Relaxed structures: In0.25Ga0.75As0.6875Sb0.3125/Al0.5625Ga0.4375As0.375Sb0.625 on InP(001)

Each layer is strained to the substrate's lattice, and an alloy is one quasirandom cell.

A superlattice of the two layers (Al15As25Ga28In5Sb23), relaxed in r2SCAN:
96
Lattice="8.3226 0 0 0 8.3226 0 0 0 35.843" pbc="T T T"
Ga 4.23 4.161 0.77
Ga 8.225 4.162 0.853
Ga 4.171 8.32 0.887
In 8.299 0.001 0.968
Sb 2.099 4.156 2.287
As 6.195 4.162 2.288
As 2.197 0.005 2.35
As 6.109 8.316 2.406
Ga 6.173 2.093 3.733
Ga 6.178 6.224 3.744
Ga 2.124 6.33 3.749
Ga 2.135 1.992 3.77
As 8.32 2.042 5.009
As 0.012 6.271 5.022
As 4.146 2.063 5.217
As 4.123 6.251 5.192
In 0.124 4.146 6.547
Ga 4.066 4.169 6.538
In 0.017 0.004 6.648
Ga 4.146 8.304 6.625
As 2.217 4.136 8.143
Sb 6.145 4.225 8.065
As 6.13 8.261 8.057
As 2.199 0.018 8.165
Ga 2.148 6.226 9.504
Ga 6.178 6.353 9.545
Ga 2.234 2.09 9.603
In 6.102 1.979 9.657
Sb 8.319 6.208 11.011
Sb 0.096 2.128 11.115
Sb 4.162 6.275 11.182
As 4.071 2.044 11.278
Ga 4.231 4.088 12.648
Ga 8.211 4.19 12.669
Ga 4.112 0.066 12.763
In 0.037 8.299 12.809
As 6.218 4.148 14.141
Sb 2.068 4.177 14.131
As 6.133 0.02 14.197
As 2.183 0.007 14.287
Ga 6.194 6.254 15.548
Ga 2.089 2.039 15.645
Ga 6.221 2.076 15.578
Ga 2.12 6.303 15.651
As 8.304 6.28 16.941
As 4.162 2.083 17.001
As 8.311 2.054 16.976
As 4.175 6.251 17.013
Ga 4.161 4.164 18.344
Al 8.322 4.176 18.268
Al 4.099 0.007 18.385
Al 0.051 8.318 18.379
As 2.08 8.316 19.814
Sb 6.233 0.006 19.925
Sb 2.071 4.17 19.889
Sb 6.252 4.163 19.894
Al 2.089 1.942 21.332
Ga 2.09 6.365 21.35
Al 6.232 2.093 21.503
Al 6.227 6.236 21.493
Sb 0.054 2.041 22.99
Sb 4.106 2.051 23.043
Sb 0.048 6.283 22.985
Sb 4.108 6.272 23.041
Ga 0.118 4.164 24.498
Al 0.013 0.001 24.636
Ga 4.033 4.162 24.59
Ga 4.152 0.001 24.677
As 2.052 0.001 26.028
As 6.281 0 26.022
As 2.031 4.162 26.026
Sb 6.278 4.163 26.009
Ga 2.002 2.079 27.4
Ga 2.004 6.245 27.4
Al 6.358 1.965 27.497
Al 6.359 6.359 27.495
As 0.052 2.043 28.925
Sb 4.13 2.037 28.929
As 0.051 6.28 28.92
Sb 4.133 6.286 28.927
Al 0.02 4.164 30.246
Ga 4.154 4.163 30.416
Al 0.13 8.319 30.369
Al 3.997 8.32 30.58
Sb 6.28 0.002 31.893
Sb 2.054 4.157 31.937
Sb 6.279 4.159 31.901
As 2.006 8.31 32.016
Al 2.06 1.993 33.468
Al 6.249 2.069 33.492
Ga 2.061 6.294 33.48
Al 6.247 6.253 33.483
Sb 4.16 2.04 35.079
Sb 8.311 2.131 35.075
Sb 8.308 6.194 35.071
Sb 4.161 6.279 35.075
